Relaxed crystal structures

Co3SnGeS2 (R-3m), relaxed in r2SCAN:
{"group": "R-3m", "cell": {"a": 5.182, "c": 13.025}, "sites": [["Co", "9d", 0.5, 0, 0.5], ["Sn", "3a", 0, 0, 0], ["Ge", "3b", 0, 0, 0.5], ["S", "6c", 0, 0, 0.2849]]}

Pt3Zn2S2 (R-3m), relaxed in r2SCAN:
{"group": "R-3m", "cell": {"a": 5.659, "c": 12.79}, "sites": [["Pt", "9d", 0.5, 0, 0.5], ["Zn", "3a", 0, 0, 0], ["Zn", "3b", 0, 0, 0.5], ["S", "6c", 0, 0, 0.2935]]}

Pd3Cu4 (R-3m), relaxed in r2SCAN:
{"group": "R-3m", "cell": {"a": 4.873, "c": 13.736}, "sites": [["Cu", "9d", 0.5, 0, 0.5], ["Pd", "3a", 0, 0, 0], ["Cu", "3b", 0, 0, 0.5], ["Pd", "6c", 0, 0, 0.3239]]}

Cu4Au3 (R-3m), relaxed in r2SCAN:
{"group": "R-3m", "cell": {"a": 5.003, "c": 14.155}, "sites": [["Cu", "9d", 0.5, 0, 0.5], ["Au", "3a", 0, 0, 0], ["Cu", "3b", 0, 0, 0.5], ["Au", "6c", 0, 0, 0.321]]}

Cu3Au3Si (R-3m), relaxed in r2SCAN:
{"group": "R-3m", "cell": {"a": 4.994, "c": 14.312}, "sites": [["Cu", "9d", 0.5, 0, 0.5], ["Au", "3a", 0, 0, 0], ["Si", "3b", 0, 0, 0.5], ["Au", "6c", 0, 0, 0.3251]]}

Cu5AuSi (R-3m), relaxed in r2SCAN:
{"group": "R-3m", "cell": {"a": 4.852, "c": 13.581}, "sites": [["Cu", "9d", 0.5, 0, 0.5], ["Au", "3a", 0, 0, 0], ["Si", "3b", 0, 0, 0.5], ["Cu", "6c", 0, 0, 0.3262]]}

Cu3Ag2AuSi (R-3m), relaxed in r2SCAN:
{"group": "R-3m", "cell": {"a": 4.965, "c": 14.426}, "sites": [["Cu", "9d", 0.5, 0, 0.5], ["Au", "3a", 0, 0, 0], ["Si", "3b", 0, 0, 0.5], ["Ag", "6c", 0, 0, 0.3251]]}

Cu3Au3Ge (R-3m), relaxed in r2SCAN:
{"group": "R-3m", "cell": {"a": 5.039, "c": 14.466}, "sites": [["Cu", "9d", 0.5, 0, 0.5], ["Au", "3a", 0, 0, 0], ["Ge", "3b", 0, 0, 0.5], ["Au", "6c", 0, 0, 0.3196]]}
